Relaxed point defects in K6Ir2O9 (Cmcm)

Each is one defect in a periodic cell, named by the atoms that it adds and removes. Nearby atoms may have rearranged, and its site needn't be the most stable one. Unless it was free, the lattice is the bulk crystal's, which may come from another functional.

One O vacancy (Ir16K48O71), relaxed in r2SCAN:
135
Lattice="9.2803 8.2316 0 -9.2803 8.2316 0 0 16.4631 15.7244" pbc="T T T"
O -1.865 4.021 -0.001
O 6.543 8.042 0.008
Ir 4.693 8.213 0.046
O -1.855 12.379 0.033
O 0.052 2.239 0.098
Ir -0.008 4.087 0.068
O 1.849 4.155 0.11
O -0.074 5.923 0.095
O -6.553 8.129 0.059
Ir -4.692 8.213 0.061
O -2.83 8.293 0.069
O 2.838 8.368 0.084
K -0.039 8.545 0.149
K 4.618 4.434 0.156
O -4.772 10.042 0.222
O 0.116 13.684 1.155
O 4.837 9.551 1.309
K -2.396 6.106 1.756
K 2.117 6.25 1.884
K -7.103 10.263 1.934
K -2.614 10.318 1.92
K 2.469 14.328 1.916
K 2.497 10.397 2.019
K 7.208 10.372 2.093
K -2.137 14.453 2.129
O 4.642 12.825 2.292
O -0.055 9.757 2.618
O -4.652 13.806 2.64
O -0.144 6.717 3.178
O -4.832 10.747 3.404
K -0.014 12.265 3.572
K 4.632 8.233 3.68
O 1.85 8.327 3.766
Ir -0.056 8.393 3.805
O -2.779 12.346 3.794
O -1.964 8.421 3.875
Ir -4.677 12.475 3.87
O -6.576 12.596 3.938
O 0.02 18.335 3.941
O 2.69 12.418 3.997
Ir 4.597 12.445 4.037
O 1.817 16.424 4.003
O -1.91 16.565 4.029
O 6.501 12.47 4.09
Ir -0.043 16.495 4.062
K 0.003 4.38 4.174
K 4.604 16.473 4.204
O -0.141 14.682 4.285
O 4.583 10.731 4.569
O 4.552 13.829 5.209
O 0.005 8.765 5.553
O -4.569 12.94 5.591
K 2.332 18.645 5.671
K 7.062 14.579 5.839
K 1.988 14.386 5.895
K -2.433 18.595 5.895
K -2.182 10.281 6.008
K -2.262 14.334 6.049
K 2.298 10.226 6.084
K -6.751 14.393 6.067
O 4.661 17.824 6.56
O 0.1 21.982 6.635
K 4.599 12.702 7.712
O -0.074 14.166 7.743
K -0.02 16.753 7.722
O -4.668 18.308 7.677
O 1.857 12.408 7.822
Ir -4.601 16.479 7.846
O -2.742 16.542 7.768
O 2.731 16.549 7.781
Ir 4.588 16.487 7.832
Ir 0 20.579 7.831
O -1.856 20.699 7.805
O -1.859 12.262 7.94
Ir -0.001 12.331 7.888
O -6.463 16.416 7.92
O 6.448 16.415 7.879
O 1.853 20.463 7.859
O 0.078 10.502 8.036
O -4.54 14.649 8.033
K 4.657 20.232 7.987
K 0.033 24.371 7.995
O 4.512 15.158 9.113
O -0.105 19.197 9.052
K -2.28 14.474 9.623
K -6.905 18.586 9.631
K 2.13 14.421 9.714
K -2.502 18.542 9.7
K 7.202 18.466 9.785
K 2.588 22.608 9.773
K 2.185 18.372 9.899
K -2.474 22.514 9.906
O -4.645 20.081 10.145
O -0.015 15.968 10.182
O 4.68 19.107 10.506
O 0.049 23.211 10.495
O 4.789 22.177 11.223
O 0.15 26.28 11.197
K 4.655 16.437 11.511
K 0.02 20.538 11.47
O 2.775 20.53 11.638
Ir 4.678 20.455 11.717
O -1.851 24.624 11.651
Ir 0.054 24.562 11.705
O -2.676 20.433 11.841
O 6.584 20.392 11.788
O 1.963 24.509 11.757
O 1.957 16.321 11.87
Ir 0.05 16.368 11.924
O -6.489 20.513 11.943
Ir -4.584 20.47 11.888
O -1.854 16.419 11.976
K 4.677 24.655 12.122
K 0.023 28.76 12.099
O -4.508 22.184 12.415
O 0.136 18.083 12.454
O 0.051 15.011 13.125
O -4.576 19.098 13.073
O -0.011 24.135 13.438
O 4.585 20.025 13.45
K 6.836 22.481 13.707
K 2.202 26.585 13.678
K -2.073 18.453 13.893
K -6.725 22.572 13.856
K 2.153 22.608 13.875
K -2.525 26.743 13.894
K 2.337 18.555 14.05
K -2.292 22.689 13.978
O -0.11 27.382 14.448
O 4.545 23.338 14.503
O -4.604 22.845 15.611
K 4.678 28.432 15.595
O 1.858 28.637 15.641
Ir 0.001 28.751 15.682
K 0.009 32.564 15.689
